Relaxed structures from a DFT study of S on Ge's site in GeSi3 (P-4m2)

They can include metastable forms and reference structures, such as a clean host or a free molecule. Learned potentials proposed many of the starting structures, and made any amorphous part.

A periodic cell (Ge11SSi36, charge +1, net moment 1 μB), relaxed in HSE06:
48
Lattice="-3.8855 -7.7711 -5.4926 3.8855 -7.7711 5.4926 -7.7711 3.8855 5.4926" pbc="T T T"
Si -5.851 -5.844 -2.746
Si -1.953 -11.638 -1.407
Si -5.835 -7.771 -1.401
Si -1.937 -7.775 -1.397
Si -5.841 -3.892 -1.419
Si -1.979 -3.908 -1.42
Ge -3.886 -11.645 0.007
Ge -3.887 -7.775 0.003
Ge -7.791 -3.894 0.015
Ge -3.906 -3.896 0.008
Si -0.023 -13.552 1.416
Si -3.882 -9.715 1.41
Si 0.012 -9.715 1.419
Si -7.77 -5.841 1.398
Si -3.884 -5.835 1.399
Si 0.009 -5.829 1.414
Si -3.902 -1.958 1.402
Si -0.029 -1.995 1.422
Si -7.767 -1.938 1.39
Si -5.845 -9.692 2.734
Si -9.711 -5.807 2.736
Si -5.825 -5.823 2.74
Si -1.938 -5.819 2.744
Si -9.707 -1.972 2.732
Si -1.972 -1.926 2.748
Si -1.937 -9.717 2.751
Si -5.838 -1.952 2.75
Si -5.797 -11.652 4.025
Si -5.808 -7.762 4.073
Si -1.904 -7.767 4.072
Si 1.938 -7.766 4.076
Si -5.818 -3.891 4.083
Si -1.926 -3.878 4.074
Si -5.836 -0.009 4.078
S -7.759 -11.656 5.481
Ge -7.757 -7.766 5.469
Ge -3.86 -7.776 5.476
Ge 0.025 -7.768 5.535
Ge -7.749 -3.888 5.502
Ge -3.872 -3.881 5.483
Ge -7.788 -0.004 5.466
Ge -3.898 0.001 5.488
Si -3.884 -5.835 6.864
Si -0.015 -5.806 6.903
Si -3.884 -1.94 6.874
Si -5.792 -5.845 8.246
Si -1.972 -5.844 8.235
Si -5.795 -1.922 8.246

A periodic cell (Ge11SSi36), relaxed in HSE06:
48
Lattice="-3.8855 -7.7711 -5.4926 3.8855 -7.7711 5.4926 -7.7711 3.8855 5.4926" pbc="T T T"
Si -1.955 -9.709 -2.751
Si -1.946 -5.83 -2.752
Si -5.848 -5.825 -2.738
Si -1.945 -11.644 -1.398
Si -5.839 -7.77 -1.413
Si -1.93 -7.767 -1.417
Si -5.847 -3.888 -1.401
Si -1.967 -3.901 -1.398
Ge -3.885 -11.651 0.01
Ge -3.879 -7.763 -0.015
Ge -7.807 -3.886 0.002
Ge -3.901 -3.891 0.016
Ge -0.014 -3.886 -0.006
Si -0.033 -13.521 1.439
Si -3.874 -9.702 1.394
Si 0.02 -9.719 1.411
Si -7.787 -5.835 1.393
Si -3.884 -5.832 1.401
Si 0.019 -5.83 1.41
Si -3.902 -1.953 1.405
Si -0.048 -2.025 1.449
Si -7.784 -1.934 1.388
Si -5.828 -9.689 2.711
Si -1.931 -9.72 2.748
Si -5.834 -5.826 2.738
Si -1.931 -5.819 2.746
Si -5.845 -1.946 2.746
Si -1.978 -1.948 2.761
Si -5.785 -11.648 3.975
Si -5.823 -7.77 4.071
Si -1.902 -7.772 4.076
Si 1.968 -7.775 4.074
Si -5.82 -3.889 4.084
Si -1.94 -3.883 4.093
Si -5.845 -0.001 4.079
Ge -7.763 -7.772 5.484
Ge -3.868 -7.774 5.468
Ge 0.051 -7.774 5.519
Ge -7.751 -3.888 5.504
Ge -3.882 -3.893 5.502
Ge -3.899 0 5.484
Si -3.888 -5.85 6.876
Si -0.003 -5.821 6.898
Si -3.884 -1.937 6.874
Si -5.793 -5.852 8.249
Si -1.956 -5.843 8.219
Si -5.791 -1.93 8.252
S -3.867 -3.883 10.957

A periodic cell (Ge11SSi36, net moment 2 μB), relaxed in HSE06:
48
Lattice="-3.8855 -7.7711 -5.4926 3.8855 -7.7711 5.4926 -7.7711 3.8855 5.4926" pbc="T T T"
Si -5.843 -5.859 -2.769
Si -1.984 -11.685 -1.428
Si -5.839 -7.773 -1.4
Si -1.945 -7.774 -1.406
Si -5.829 -3.903 -1.442
Si -1.981 -3.864 -1.422
Ge -0.035 -11.726 -0.047
Ge -3.889 -7.781 0.006
Ge -0.004 -7.775 0
Ge -7.758 -3.884 -0.003
Ge -3.908 -3.888 -0.001
Ge -0.034 -3.82 -0.037
S -11.447 -3.877 0.194
Si 0.028 -13.606 1.435
Si -0.026 -9.762 1.354
Si -3.908 -9.727 1.409
Si -7.779 -5.831 1.385
Si -3.896 -5.83 1.39
Si -0.024 -5.79 1.36
Si -7.773 -1.932 1.381
Si -3.903 -1.942 1.383
Si 0.011 -1.949 1.451
Si -5.866 -9.705 2.737
Si -1.948 -9.72 2.731
Si 1.903 -9.734 2.692
Si -5.839 -5.823 2.735
Si -1.947 -5.819 2.729
Si 1.905 -5.819 2.697
Si -5.839 -1.938 2.74
Si -1.966 -1.922 2.732
Si -9.696 -5.832 2.761
Si -9.686 -1.945 2.762
Si 1.789 -7.779 3.938
Si -5.783 -11.643 4.059
Si -5.846 -7.767 4.073
Si -1.939 -7.77 4.061
Si -5.841 -3.884 4.074
Si -1.951 -3.874 4.063
Si -5.849 0.007 4.074
Ge -3.893 -7.77 5.465
Ge -0.013 -7.763 5.494
Ge -3.894 -3.886 5.477
Ge -0.024 -3.883 5.49
Ge -3.905 -0.002 5.485
Si -3.915 -5.833 6.865
Si -0.031 -5.815 6.893
Si -3.912 -1.948 6.872
Si -1.986 -5.822 8.235

A periodic cell (Ge11SSi36, charge +2), relaxed in DD-RSH-CAM:
48
Lattice="-3.8855 -7.7711 -5.4926 3.8855 -7.7711 5.4926 -7.7711 3.8855 5.4926" pbc="T T T"
Si -5.849 -5.86 -2.757
Si -1.959 -11.636 -1.412
Si -5.83 -7.771 -1.389
Si -1.951 -7.78 -1.376
Si -5.834 -3.893 -1.438
Si -1.985 -3.911 -1.432
Ge -3.887 -11.645 0.003
Ge -3.899 -7.783 0.026
Ge -7.776 -3.9 0.021
Ge -3.911 -3.9 -0.001
Si -0.006 -13.583 1.395
Si -3.89 -9.731 1.422
Si 0.006 -9.709 1.423
Si -7.756 -5.842 1.4
Si -3.884 -5.834 1.4
Si 0.003 -5.83 1.416
Si -3.901 -1.963 1.398
Si -0.006 -1.96 1.402
Si -7.754 -1.943 1.387
Si -1.942 -9.713 2.75
Si -9.693 -5.794 2.737
Si -5.819 -5.823 2.745
Si -1.94 -5.821 2.741
Si -9.696 -1.995 2.729
Si -1.965 -1.907 2.734
Si -5.861 -9.695 2.753
Si -5.834 -1.955 2.75
Si -5.81 -11.656 4.071
Si -5.794 -7.759 4.081
Si -1.91 -7.765 4.072
Si 1.912 -7.762 4.08
Si -5.824 -3.891 4.083
Si -1.913 -3.876 4.058
Si -5.825 -0.016 4.082
Ge -7.753 -7.759 5.456
Ge -3.856 -7.772 5.491
Ge 0.001 -7.765 5.548
Ge -7.756 -3.887 5.497
Ge -3.87 -3.871 5.463
Ge -7.787 -0.004 5.453
Ge -3.894 0.002 5.495
Si -3.879 -5.814 6.858
Si -0.019 -5.798 6.905
Si -3.886 -1.948 6.87
Si -5.792 -5.841 8.243
Si -1.981 -5.846 8.247
Si -5.799 -1.917 8.241
S -3.884 -3.887 10.974

A periodic cell (Ge11SSi36, charge +1, net moment 1 μB), relaxed in DD-RSH-CAM:
48
Lattice="-3.8855 -7.7711 -5.4926 3.8855 -7.7711 5.4926 -7.7711 3.8855 5.4926" pbc="T T T"
Si -5.851 -5.844 -2.746
Si -1.953 -11.638 -1.407
Si -5.835 -7.771 -1.401
Si -1.937 -7.775 -1.397
Si -5.841 -3.892 -1.419
Si -1.979 -3.908 -1.42
Ge -3.886 -11.645 0.007
Ge -3.887 -7.775 0.003
Ge -7.791 -3.894 0.015
Ge -3.906 -3.896 0.008
Si -0.023 -13.552 1.416
Si -3.882 -9.715 1.41
Si 0.012 -9.715 1.419
Si -7.77 -5.841 1.398
Si -3.884 -5.835 1.399
Si 0.009 -5.829 1.414
Si -3.902 -1.958 1.402
Si -0.029 -1.995 1.422
Si -7.767 -1.938 1.39
Si -5.845 -9.692 2.734
Si -9.711 -5.807 2.736
Si -5.825 -5.823 2.74
Si -1.938 -5.819 2.744
Si -9.707 -1.972 2.732
Si -1.972 -1.926 2.748
Si -1.937 -9.717 2.751
Si -5.838 -1.952 2.75
Si -5.797 -11.652 4.025
Si -5.808 -7.762 4.073
Si -1.904 -7.767 4.072
Si 1.938 -7.766 4.076
Si -5.818 -3.891 4.083
Si -1.926 -3.878 4.074
Si -5.836 -0.009 4.078
S -7.759 -11.656 5.481
Ge -7.757 -7.766 5.469
Ge -3.86 -7.776 5.476
Ge 0.025 -7.768 5.535
Ge -7.749 -3.888 5.502
Ge -3.872 -3.881 5.483
Ge -7.788 -0.004 5.466
Ge -3.898 0.001 5.488
Si -3.884 -5.835 6.864
Si -0.015 -5.806 6.903
Si -3.884 -1.94 6.874
Si -5.792 -5.845 8.246
Si -1.972 -5.844 8.235
Si -5.795 -1.922 8.246

A periodic cell (Ge11SSi36), relaxed in DD-RSH-CAM:
48
Lattice="-3.8855 -7.7711 -5.4926 3.8855 -7.7711 5.4926 -7.7711 3.8855 5.4926" pbc="T T T"
Si -1.956 -9.707 -2.752
Si -5.853 -5.824 -2.738
Si -1.949 -11.643 -1.403
Si -5.838 -7.765 -1.411
Si -1.918 -7.768 -1.416
Si -5.851 -3.889 -1.4
Si -1.977 -3.904 -1.403
Ge -3.886 -11.645 0.013
Ge -3.871 -7.768 -0.018
Ge -7.81 -3.886 0.006
Ge -3.907 -3.894 0.021
Ge -0.021 -3.88 -0.01
Si -0.038 -13.527 1.442
Si -3.877 -9.7 1.402
Si 0.022 -9.725 1.416
Si -7.787 -5.836 1.396
Si -3.885 -5.838 1.401
Si 0.015 -5.823 1.411
Si -3.904 -1.956 1.41
Si -0.05 -2.016 1.448
Si -7.784 -1.932 1.39
Si -5.832 -9.689 2.713
Si -1.931 -9.725 2.748
Si -5.833 -5.822 2.736
Si -1.934 -5.813 2.745
Si -5.847 -1.95 2.748
Si -9.718 -1.95 2.738
Si -1.979 -1.942 2.763
Si -5.785 -11.65 3.971
Si -5.826 -7.766 4.065
Si -1.89 -7.77 4.066
Si 1.974 -7.775 4.074
Si -5.809 -3.891 4.085
Si -1.938 -3.878 4.09
Si -5.849 -0.004 4.074
S -7.741 -11.657 5.468
Ge -7.766 -7.776 5.481
Ge -3.861 -7.782 5.455
Ge 0.058 -7.774 5.524
Ge -7.739 -3.89 5.51
Ge -3.873 -3.893 5.509
Ge -3.903 0.003 5.482
Si -3.892 -5.862 6.87
Si -0.01 -5.815 6.901
Si -3.887 -1.932 6.876
Si -1.963 -5.845 8.218
Si -5.791 -5.851 8.251
Si -5.794 -1.93 8.251

A periodic cell (Ge11SSi36), relaxed in DD-RSH-CAM:
48
Lattice="-3.8855 -7.7711 -5.4926 3.8855 -7.7711 5.4926 -7.7711 3.8855 5.4926" pbc="T T T"
Si -5.839 -5.861 -2.771
Si -1.986 -11.681 -1.434
Si -5.838 -7.773 -1.404
Si -1.944 -7.775 -1.408
Si -5.83 -3.905 -1.449
Si -1.983 -3.867 -1.428
Ge -0.035 -11.727 -0.048
Ge -3.889 -7.782 0.009
Ge -0.001 -7.775 0.003
Ge -7.759 -3.885 -0.002
Ge -3.91 -3.889 -0.001
Ge -0.036 -3.82 -0.038
S -11.463 -3.876 0.18
Si 0.028 -13.612 1.43
Si -0.023 -9.763 1.36
Si -3.909 -9.729 1.418
Si -7.78 -5.832 1.39
Si -3.895 -5.83 1.396
Si -0.021 -5.79 1.366
Si -7.774 -1.932 1.386
Si -3.903 -1.943 1.389
Si 0.011 -1.942 1.444
Si -5.869 -9.707 2.742
Si -1.946 -9.721 2.732
Si 1.907 -9.733 2.695
Si -5.839 -5.823 2.735
Si -1.945 -5.818 2.729
Si 1.908 -5.819 2.701
Si -5.839 -1.939 2.74
Si -1.963 -1.918 2.728
Si -9.699 -5.829 2.758
Si -9.689 -1.948 2.76
Si 1.797 -7.779 3.94
Si -5.792 -11.644 4.062
Si -5.845 -7.767 4.068
Si -1.934 -7.77 4.055
Si -5.84 -3.884 4.068
Si -1.948 -3.871 4.055
Si -5.85 0.006 4.069
Ge -3.89 -7.77 5.464
Ge -0.008 -7.762 5.498
Ge -3.892 -3.884 5.475
Ge -0.024 -3.883 5.491
Ge -3.906 -0.002 5.485
Si -3.915 -5.832 6.868
Si -0.033 -5.813 6.902
Si -3.912 -1.948 6.877
Si -1.989 -5.821 8.239
